Relaxed structures from a DFT study of an O vacancy near the interface of amorphous ZrO2 on amorphous Al2O3

They can include metastable forms and reference structures, such as a clean host or a free molecule. Learned potentials proposed many of the starting structures, and made any amorphous part.

A reaction's end (Al52HO157Zr40, charge +1), relaxed in HSE06:
250
Lattice="11 0 0 0 11 0 0 0 23.5601" pbc="T T T"
Al 7.712 5.685 -0.001
Al 3.265 7.141 0.087
O 0.682 4.507 0.173
Zr 10.994 6.547 0.211
Zr 4.592 2.242 0.44
Zr 1.062 9.466 0.39
O 3.726 5.417 0.548
O 2.262 0.147 0.582
O 9.579 3.077 0.555
O 7.051 7.218 0.55
Zr 8.087 1.784 0.832
Zr 7.979 8.894 1.049
O 10.023 8.265 1.07
Zr 4.433 9.982 1.054
O 1.596 7.564 1.307
O 4.33 7.77 1.436
O 8.532 10.926 1.411
O 7.398 4.964 1.621
O 0.839 1.951 1.683
O 6.263 9.799 1.751
Zr 5.324 5.782 1.902
O 4.305 1.055 1.997
O 4.965 3.655 2.019
O 10.187 5.834 2.12
Zr 10.978 3.802 2.188
O 0.696 9.831 2.38
O 6.923 1.601 2.595
O 3.269 9.849 2.706
Zr 2.052 0.588 2.764
O 1.581 4.325 3.104
Zr 10.605 8.086 3.059
O 8.452 8.935 3.107
Zr 2.941 7.914 3.264
Zr 8.268 5.336 3.41
O 3.9 6.129 3.374
O 6.625 6.686 3.393
Zr 7.4 10.764 3.426
Zr 5.163 2.369 3.596
O 9.465 3.597 3.586
O 1.204 7.101 3.942
O 3.282 1.578 4.119
O 9.033 0.721 4.19
O 6.934 3.918 4.222
O 9.376 6.964 4.386
O 0.965 0.74 4.463
O 6.05 9.58 4.464
Zr 2.676 4.952 4.609
O 4.41 3.895 4.713
Zr 7.453 7.948 4.868
Zr 8.33 2.489 5.014
O 10.875 8.976 4.961
O 6.455 1.464 5.166
O 3.452 8.378 5.157
Zr 10.383 10.843 5.507
O 8.464 9.663 5.642
O 1.81 3.385 5.66
O 7.53 5.978 5.697
Zr 2.329 1.4 5.96
Zr 5.849 4.739 5.986
Zr 10.946 7.145 6.021
O 1.638 5.913 6.149
Zr 4.779 9.456 6.143
O 4.138 0.418 6.315
O 10.008 1.926 6.264
O 10.243 5.179 6.291
O 4.19 5.899 6.46
O 6.504 8.328 6.647
O 7.747 3.481 6.69
O 1.285 10.868 6.761
O 4.9 3.267 7.201
Zr 0.771 4.136 7.223
Zr 5.751 1.419 7.437
O 1.128 8.091 7.418
Zr 8.526 5.253 7.498
O 7.781 0.817 7.647
Zr 2.914 6.906 7.634
O 9.417 7.299 7.632
Zr 7.813 9.718 7.554
O 9.924 10.464 7.568
O 1.607 2.324 7.918
O 5.827 10.361 7.924
O 6.455 5.296 7.962
O 3.786 8.734 7.97
Zr 9.568 1.606 8.239
O 10.051 3.721 8.409
Zr 0.749 9.875 8.411
O 1.589 5.476 8.534
O 4.025 1.004 8.927
Zr 5.143 4.242 9.024
O 6.187 2.429 9.218
O 8.397 9.251 9.449
O 0.021 0.73 9.509
O 8.628 5.568 9.525
O 4.111 6.07 9.46
Zr 4.348 10.044 9.535
Zr 2.289 1.794 9.777
O 3.257 3.644 9.758
Zr 9.5 7.431 9.841
O 2.208 10.402 9.8
O 0.082 8.718 10.01
O 8.972 2.176 10.106
O 5.788 8.499 10.196
O 2.315 7.406 10.371
Zr 2.179 5.327 10.457
O 0.873 3.725 10.629
Zr 9.63 4.054 10.577
O 5.876 10.953 10.69
O 10.662 6.045 11.033
Zr 5.627 1.891 11.086
O 5.615 4.046 11.064
Zr 4.472 7.296 11.114
Zr 7.337 9.608 11.151
Zr 10.229 0.866 11.446
O 3.722 1.614 11.465
O 8.477 7.797 11.523
Zr 1.58 9.026 11.49
O 3.692 9.15 11.469
O 1.318 1.443 11.746
O 8.283 0.327 11.916
O 8.271 4.476 12.114
O 10.202 2.751 12.233
O 6.163 6.556 12.248
Al 6.549 4.825 12.263
O 3.249 5.914 12.251
O 10.989 10.131 12.293
Al 0.902 3.193 12.35
Al 10.734 6.279 12.791
Al 2.753 1.225 12.921
O 6.507 2.094 12.91
O 1.026 7.516 12.976
Al 7.619 7.326 13.067
O 7.115 9.081 13.116
O 0.698 4.825 13.203
O 2.151 10.459 13.441
Al 8.166 1.349 13.484
O 2.209 2.904 13.544
O 9.13 6.3 13.662
Al 2.475 6.689 13.656
O 4.258 0.672 13.837
O 9.87 0.766 13.853
O 6.657 4.579 14.023
Al 8.451 4.553 14.094
O 3.539 8.065 14.136
Al 0.342 10.664 14.075
Al 5.676 1.505 14.378
O 8.7 2.834 14.437
Al 3.65 9.998 14.426
O 7.088 0.462 14.686
Al 1.543 4.074 14.825
Al 6.942 9.698 14.753
O 6.856 7.272 14.852
O 4.49 5.723 15.048
O 0.892 1.187 15.1
Al 10.255 2.118 15.106
Al 5.043 7.556 15.059
O 2.026 5.821 15.186
O 5.262 9.414 15.171
Al 5.625 4.473 15.403
O 10.826 9.661 15.444
O 10.871 3.85 15.524
O 5.338 2.707 15.653
O 8.233 9.176 15.827
O 8.441 5.186 15.967
O 3.179 10.8 15.983
Al 8.23 7.327 16.082
Al 2.223 1.327 16.222
O 2.425 3.181 16.161
Al 3.319 6.027 16.41
O 10 7.092 16.39
O 9.659 1.226 16.513
Al 10.222 5.21 16.599
Al 9.324 10.418 16.551
O 4.389 7.423 16.773
Al 0.116 8.486 16.773
O 5.931 4.821 17.143
Al 4.198 10.399 17.4
Al 5.56 2.361 17.451
O 7.292 2.832 17.608
Al 7.71 4.649 17.554
O 0.658 5.582 17.625
H 0.994 6.502 17.615
O 5.336 0.691 17.738
O 7.355 7.141 17.655
O 7.992 0 17.79
Al 8.56 1.647 17.785
O 2.511 1.518 17.937
O 3.306 5.126 17.902
O 10.294 9.723 17.86
Al 2.559 3.371 17.959
Al 5.643 7.636 18.012
O 9.576 4.377 18.123
O 5.437 9.338 18.149
O 2.796 10.04 18.442
O 4.406 3.136 18.648
Al 4.968 4.925 18.702
Al 1.953 8.552 18.82
Al 6.75 10.34 18.82
O 1.162 3.582 19.105
Al 0.09 5.046 19.298
O 7.603 5.114 19.287
O 5.286 6.575 19.338
O 9.132 2.045 19.373
Al 2.555 0.5 19.506
Al 7.962 6.978 19.469
Al 10.623 10.387 19.463
O 7.514 8.876 19.621
O 0.751 0.69 19.739
O 9.683 6.853 19.713
Al 8.767 3.812 19.816
O 0.603 9.009 19.929
O 1.057 6.247 20.217
O 2.961 7.918 20.15
O 6.635 0.426 20.302
Al 0.902 2.364 20.398
O 2.654 2.019 20.487
O 5.285 4.448 20.493
Al 3.9 3.213 20.627
O 9.368 10.767 20.608
Al 8.202 1.258 20.738
Al 10.942 7.565 20.665
O 10.24 4.181 20.755
O 3.667 10.654 20.754
Al 2.638 6.334 21.037
O 7.76 3.022 21.052
Al 5.677 6.104 21.207
O 7.2 7.011 21.164
Al 7.159 8.759 21.345
O 2.914 4.543 21.354
Al 3.866 8.892 21.366
Al 5.197 0.285 21.457
O 4.994 2.236 21.63
O 5.564 9.379 21.681
Al 6.324 3.462 21.872
O 4.261 6.963 21.93
O 0.397 2.411 22.129
O 0.009 8.052 22.366
Al 9.446 10.623 22.361
O 8.406 1.024 22.512
Al 10.303 3.839 22.606
O 6.365 5.081 22.594
O 8.295 9.299 22.593
O 1.905 6.354 22.699
O 9.373 5.478 22.96
Al 2.448 4.556 23.138
O 3.051 8.925 23.053
O 10.992 10.941 23.093
O 5.027 0.349 23.234
Al 1.226 1.54 23.511
O 6.53 2.7 23.523
O 2.726 2.785 23.451
